Relaxed surfaces of YMnCo4 (P63mc)

Miller indices refer to the conventional cell with roughly a = 4.9 Å, c = 8.0 Å. A slab's termination, or an adsorbate's site, needn't be the most stable one. Unless it was free, the lattice is the bulk crystal's, which may come from another functional.

A (10-10) slab (24 Co, 6 Mn and 6 Y atoms, net moment 63.4 μB), relaxed in r2SCAN:
36
Lattice="4.9008 0 0 0 8.0559 0 0 0 26.6453" pbc="T T F"
Y 0 4.39 7.454
Co 2.45 6.1 7.84
Mn 0 7.629 7.822
Co 1.221 1.97 8.421
Co 3.68 1.97 8.421
Co 2.45 0.01 8.99
Co 2.45 3.949 8.976
Co 1.168 6.019 9.736
Co 3.733 6.019 9.736
Mn 0 3.573 10.406
Y 0 0.52 10.566
Co 2.45 2.037 10.58
Y 2.45 4.574 11.857
Co 0 6.039 11.878
Mn 2.45 7.596 11.957
Co 1.237 2.042 12.646
Co 3.664 2.042 12.646
Co 0 4.013 13.276
Co 0 8.041 13.369
Co 1.237 6.07 14
Co 3.664 6.07 14
Mn 2.45 3.568 14.688
Y 2.45 0.546 14.788
Co 0 2.011 14.767
Y 0 4.548 16.079
Co 2.45 6.065 16.065
Mn 0 7.601 16.239
Co 1.168 1.991 16.909
Co 3.733 1.991 16.909
Co 2.45 4.038 17.656
Co 2.45 7.977 17.669
Co 1.221 5.998 18.224
Co 3.68 5.998 18.224
Co 2.45 2.072 18.805
Mn 0 3.601 18.823
Y 0 0.362 19.191

A (0001) slab (16 Co, 4 Mn and 4 Y atoms, net moment 42.3 μB), relaxed in r2SCAN with the first 10 atoms held:
24
Lattice="4.9008 0 0 -2.4504 4.2442 0 0 0 30.863" pbc="T T F"
Co 1.237 0.714 13.178
Co 3.664 0.714 13.178
Co 2.45 2.816 13.178
Mn 0 2.829 14.725
Co 0 0 15.157
Y 2.45 1.415 15.706
Co 0 1.428 17.206
Co -1.213 3.53 17.206
Co 1.213 3.53 17.206
Mn 2.45 1.415 18.753
Y 2.45 1.415 7.595
Co 0 1.402 9.123
Co -1.236 3.543 9.123
Co 1.236 3.543 9.123
Mn 2.45 1.415 10.583
Co 0 0 11.184
Y 0 2.829 11.663
Co 0 0 19.195
Y 0 2.829 19.703
Co 1.263 0.729 21.288
Co 3.638 0.729 21.288
Co 2.45 2.786 21.288
Mn 0 2.829 22.597
Co 0 0 23.037

A (10-12) slab (32 Co, 8 Mn and 8 Y atoms, net moment 82.8 μB), relaxed in r2SCAN with the first 18 atoms held:
48
Lattice="4.9008 0 0 0 11.7026 0 0 0 26.724" pbc="T T F"
Y 0 6.618 11.283
Co 2.45 2.816 11.407
Co 2.45 5.214 11.859
Co 0 11.066 11.859
Co 2.45 7.661 12.362
Mn 0 3.891 12.519
Co 1.237 1.292 12.853
Co 3.664 1.292 12.853
Y 2.45 10.417 13.231
Mn 0 8.716 13.493
Co 1.213 6.107 13.837
Co 3.687 6.107 13.837
Y 2.45 3.54 14.205
Co 0 11.44 14.328
Co 0 2.136 14.78
Co 2.45 7.987 14.78
Co 0 4.582 15.283
Mn 2.45 0.812 15.441
Mn 0 3.179 7.811
Y 2.45 9.697 8.116
Co 1.214 0.66 8.256
Co 3.686 0.66 8.256
Co 0 5.963 8.595
Co 2.45 2.569 8.896
Co 0 8.273 9.043
Co 0 10.715 9.413
Mn 2.45 6.948 9.59
Co 1.258 4.446 9.835
Co 3.643 4.446 9.835
Y 0 1.859 10.359
Mn 2.45 0.031 10.496
Co 1.26 9.21 10.86
Co 3.641 9.21 10.86
Co 1.199 9.934 15.794
Co 3.702 9.934 15.794
Y 0 7.295 16.089
Mn 2.45 5.548 16.475
Co 1.22 3.105 16.774
Co 3.681 3.105 16.774
Y 0 0.544 17.318
Co 2.45 8.378 17.28
Co 2.45 10.749 17.643
Co 0 4.911 17.761
Co 2.45 1.509 17.881
Mn 0 9.262 18.216
Co 1.186 6.805 18.51
Co 3.715 6.805 18.51
Y 2.45 4.214 19.167

A (11-20) slab (40 Co, 10 Mn and 10 Y atoms, net moment 103.7 μB), relaxed in r2SCAN:
60
Lattice="8.0559 0 0 0 8.4885 0 0 0 27.5757" pbc="T T F"
Co 2.057 3.753 7.904
Co 6.085 4.736 7.904
Y 0.422 1.344 8.591
Y 4.45 7.145 8.591
Co 8.047 4.224 8.929
Co 4.019 4.264 8.929
Mn 3.55 1.641 9.002
Co 5.991 2.761 9.021
Co 1.963 5.727 9.021
Mn 7.578 6.848 9.002
Co 6.017 0.668 9.94
Co 1.989 7.82 9.94
Co 2.001 3.449 10.174
Co 6.029 5.039 10.174
Co 3.988 0.003 11.217
Co 8.016 8.486 11.217
Co 1.992 1.357 11.258
Mn 7.624 2.705 11.256
Mn 3.596 5.783 11.256
Co 6.02 7.131 11.258
Y 4.573 2.857 11.404
Y 0.545 5.631 11.404
Co 6.067 0.699 12.529
Co 2.039 7.789 12.529
Co 2.017 3.509 12.577
Co 6.045 4.98 12.577
Y 0.54 1.345 13.788
Mn 3.558 1.424 13.788
Co 6.082 2.716 13.788
Co 8.015 4.182 13.788
Co 3.987 4.306 13.788
Co 2.054 5.773 13.788
Y 4.568 7.144 13.788
Mn 7.586 7.064 13.788
Co 6.067 0.699 15.047
Co 2.017 3.509 14.999
Co 6.045 4.98 14.999
Co 2.039 7.789 15.047
Y 4.573 2.857 16.172
Y 0.545 5.631 16.172
Co 1.992 1.357 16.317
Mn 7.624 2.705 16.32
Mn 3.596 5.783 16.32
Co 6.02 7.131 16.317
Co 3.988 0.003 16.359
Co 8.016 8.486 16.359
Co 2.001 3.449 17.402
Co 6.029 5.039 17.402
Co 6.017 0.668 17.635
Co 1.989 7.82 17.635
Mn 3.55 1.641 18.573
Co 5.991 2.761 18.555
Co 8.047 4.224 18.647
Co 4.019 4.264 18.647
Co 1.963 5.727 18.555
Mn 7.578 6.848 18.573
Y 0.422 1.344 18.984
Y 4.45 7.145 18.984
Co 2.057 3.753 19.672
Co 6.085 4.736 19.672

A (10-13) slab (40 Co, 10 Mn and 10 Y atoms, net moment 103.8 μB), relaxed in r2SCAN with the first 19 atoms held:
60
Lattice="4.9008 0 0 2.4504 15.0671 0 0 0 26.4203" pbc="T T F"
Mn 2.45 12.188 11.219
Co 2.45 0.85 11.796
Co 4.901 4.287 11.963
Co 2.45 7.762 12.189
Y 4.901 11.517 12.805
Co 3.664 14.106 12.941
Co 6.138 14.106 12.941
Mn 4.901 1.666 13.111
Co 2.45 10.028 13.097
Y 2.45 3.385 13.183
Co 1.237 5.987 13.312
Co 3.664 5.987 13.312
Mn 4.901 8.601 13.489
Co 2.45 12.33 14.065
Co 2.45 0.701 14.232
Co 4.901 4.176 14.458
Y 2.45 7.93 15.074
Co 3.687 10.52 15.211
Co 6.114 10.52 15.211
Co 2.45 14.923 7.84
Y 2.45 3.636 8.008
Y 2.45 10.727 8.42
Co 4.901 2.04 8.646
Co 1.204 6.247 8.622
Co 3.696 6.247 8.622
Mn 4.901 8.786 8.764
Co 3.729 13.229 8.874
Co 6.073 13.229 8.874
Mn 2.45 0.65 8.97
Co 4.901 4.397 9.445
Co 2.45 7.955 9.62
Co 4.901 11.32 9.856
Y 4.901 0.064 10.587
Co 1.258 2.671 10.62
Co 3.643 2.671 10.62
Mn 2.45 5.186 10.713
Co 4.901 13.629 10.911
Y 4.901 6.957 10.966
Co 3.662 9.607 10.985
Co 6.14 9.607 10.985
Co 4.901 6.396 15.349
Mn 4.901 13.026 15.437
Y 2.45 14.805 15.371
Co 1.197 2.396 15.58
Co 3.704 2.396 15.58
Mn 2.45 4.986 15.792
Co 4.901 8.808 16.358
Co 2.45 12.066 16.599
Co 2.45 0.591 16.761
Co 1.242 6.898 17.389
Co 3.659 6.898 17.389
Co 2.45 2.835 17.547
Y 4.901 4.315 17.503
Mn 2.45 9.305 17.599
Co 3.645 13.862 17.607
Co 6.156 13.862 17.607
Mn 4.901 1.241 17.841
Y 4.901 11.279 17.979
Co 2.45 5.205 18.339
Co 4.901 8.378 18.599

A (21-30) slab (56 Co, 14 Mn and 14 Y atoms, net moment 146.5 μB), relaxed in r2SCAN:
84
Lattice="8.0559 0 0 0 12.9663 0 0 0 27.6245" pbc="T T F"
Co 6.089 9.588 7.973
Co 2.056 8.636 8.148
Y 4.39 12.068 8.374
Mn 7.631 11.908 8.703
Co 1.984 10.752 8.998
Co -0.001 9.265 9.077
Co 4.029 9.274 9.087
Y 0.443 6.351 9.206
Co 6.127 1.252 9.443
Co 6.007 7.807 9.394
Mn 3.563 6.707 9.569
Y 4.462 3.698 9.67
Co 1.965 12.952 9.652
Co 6.037 10.264 10.14
Mn 7.572 3.517 10.18
Co 1.961 2.281 10.345
Co 2.014 8.684 10.436
Co 0.005 0.92 10.58
Co 3.958 0.962 10.555
Co 6.032 5.904 10.677
Co 1.993 4.567 10.912
Co 6.022 12.454 10.894
Mn 3.589 11.132 11.197
Y 0.525 11.047 11.319
Mn 7.634 8.139 11.571
Co 6.012 1.9 11.657
Y 4.613 8.277 11.74
Co 2.002 6.792 11.842
Co 3.983 5.45 12.047
Co 8.01 5.517 12.033
Co 2.015 0.445 12.079
Co 5.997 4.126 12.354
Mn 3.546 2.847 12.528
Co 6.026 10.663 12.54
Co 2.05 9.145 12.74
Y 0.525 2.833 12.806
Y 4.559 0.095 13.323
Mn 7.564 0.078 13.296
Co 6.082 6.335 13.253
Co 2.037 5.095 13.548
Co 2.066 11.625 13.573
Co 4.001 10.238 13.75
Co 8.029 10.138 13.874
Co 6.065 2.315 14.077
Co 6.094 8.75 14.051
Y 0.531 7.314 14.302
Mn 3.536 7.331 14.328
Co 2.054 1.075 14.372
Y 4.553 4.577 14.818
Co 6.078 11.231 14.884
Mn 7.574 4.562 15.096
Co 1.998 9.713 15.085
Co 1.969 3.283 15.271
Co 6.043 6.964 15.546
Co 3.982 1.892 15.591
Co 8.011 1.96 15.577
Co 6.03 0.618 15.782
Y 0.585 12.099 15.885
Co 1.984 5.51 15.968
Mn 3.607 12.237 16.054
Y 4.553 9.329 16.305
Mn 7.617 9.244 16.428
Co 6.021 2.843 16.712
Co 1.994 7.922 16.731
Co 2.004 1.505 16.948
Co 4.033 6.489 17.044
Co 7.986 6.447 17.07
Co 6.042 11.692 17.189
Co 5.989 5.128 17.28
Mn 3.544 3.892 17.444
Co 2.009 10.112 17.485
Y 0.434 3.712 17.954
Co 5.993 7.424 17.972
Mn 7.591 0.703 18.055
Co 2.099 6.158 18.181
Co 1.979 12.569 18.231
Y 4.471 1.058 18.418
Co 0.001 11.102 18.537
Co 4.027 11.11 18.548
Co 6.012 9.623 18.626
Mn 3.603 8.468 18.921
Y 0.362 8.308 19.251
Co 6.084 11.74 19.477
Co 2.061 10.788 19.652

A (11-22) slab (40 Co, 10 Mn and 10 Y atoms, net moment 104.3 μB), relaxed in r2SCAN with the first 22 atoms held:
60
Lattice="8.4885 0 0 0 9.4295 0 0 0 24.9631" pbc="T T F"
Co 5.673 3.887 11.033
Co 7.06 8.601 11.033
Mn 2.829 0.494 11.837
Mn 1.415 5.208 11.837
Co 0 0.862 12.061
Co 3.53 3.244 12.09
Co 7.774 3.256 12.069
Co 4.244 5.577 12.061
Co 0.714 7.958 12.09
Co 4.958 7.971 12.069
Y 5.659 1.331 12.347
Y 7.074 6.046 12.347
Co 1.428 2.613 13.126
Co 2.816 7.328 13.126
Mn 5.659 3.935 13.93
Mn 7.074 8.65 13.93
Co 3.53 1.982 14.163
Co 7.774 1.97 14.183
Co 0 4.304 14.155
Co 0.714 6.697 14.163
Co 4.958 6.685 14.183
Co 4.244 9.018 14.155
Mn 2.741 3.034 7.789
Mn 1.503 7.749 7.789
Y 5.73 3.891 7.887
Y 7.003 8.606 7.887
Co 0.06 3.291 8.028
Co 4.185 8.006 8.028
Co 0.732 1.058 8.068
Co 4.802 1.081 8.087
Co 3.512 5.772 8.068
Co 7.931 5.796 8.087
Co 2.786 0.457 8.893
Co 1.459 5.172 8.893
Mn 7.034 1.739 9.709
Mn 5.698 6.454 9.709
Co 4.281 2.196 9.945
Co 3.614 4.53 9.95
Co 8.452 6.91 9.945
Co 0.631 9.245 9.95
Co 7.719 4.48 9.972
Co 5.014 9.195 9.972
Y 1.41 2.62 10.304
Y 2.835 7.335 10.304
Y 1.431 0.046 14.384
Y 2.813 4.761 14.384
Co 5.669 1.302 15.265
Co 7.063 6.017 15.265
Mn 1.478 2.605 15.982
Mn 2.766 7.32 15.982
Co 7.818 0.643 16.065
Co 4.915 5.357 16.065
Co 3.451 0.643 16.164
Co 4.243 3.009 16.163
Co 0.794 5.358 16.164
Co 0.002 7.724 16.163
Y 7.05 3.462 16.714
Y 5.683 8.177 16.714
Co 1.356 0.036 17.09
Co 2.888 4.751 17.09

A (20-21) slab (40 Co, 10 Mn and 10 Y atoms, net moment 105.7 μB), relaxed in r2SCAN with the first 23 atoms held:
60
Lattice="4.9008 0 0 2.4504 16.6615 0 0 0 25.2185" pbc="T T F"
Y 2.45 2.588 10.978
Co 2.45 8.291 11.031
Co 3.687 16.627 11.011
Co 6.114 16.627 11.011
Co 2.45 14.463 11.18
Co 4.901 4.042 11.347
Mn 4.901 9.79 11.412
Co 3.687 12.368 11.367
Co 6.114 12.368 11.367
Mn 2.45 5.535 11.754
Co 4.901 1.697 12.206
Y 4.901 14.634 12.688
Y 2.45 10.378 13.03
Co 1.237 7.755 13.064
Co 3.664 7.755 13.064
Co 2.45 16.081 13.083
Co 4.901 5.592 13.232
Co 1.237 3.496 13.419
Co 3.664 3.496 13.419
Co 4.901 11.832 13.399
Mn 2.45 0.919 13.464
Mn 2.45 13.325 13.806
Co 4.901 9.487 14.258
Mn 4.901 6.552 7.826
Co 2.45 2.693 8.268
Y 2.45 15.698 8.469
Y 4.901 11.414 8.732
Co 3.688 8.702 8.966
Co 6.114 8.702 8.966
Co 2.45 0.529 9.126
Co 2.45 6.569 9.061
Co 1.177 4.536 9.233
Co 3.724 4.536 9.233
Mn 4.901 2.049 9.333
Co 2.45 12.919 9.49
Mn 4.901 14.408 9.81
Co 2.45 10.516 10.06
Y 4.901 6.807 10.653
Y 2.45 5.767 14.712
Y 4.901 1.538 15.053
Co 3.627 15.533 15.131
Co 6.174 15.533 15.131
Co 4.901 7.279 15.172
Co 4.901 13.383 15.336
Co 2.45 2.998 15.393
Mn 2.45 8.677 15.503
Co 3.718 11.247 15.47
Co 6.084 11.247 15.47
Mn 4.901 4.449 16.034
Co 2.45 0.677 16.423
Co 1.255 6.673 17.033
Co 3.646 6.673 17.033
Y 2.45 13.425 16.958
Co 4.901 15.149 16.994
Co 2.45 4.409 17.233
Co 2.45 10.536 17.17
Co 1.174 2.41 17.437
Co 3.727 2.41 17.437
Y 4.901 9.27 17.396
Mn 2.45 16.584 17.43
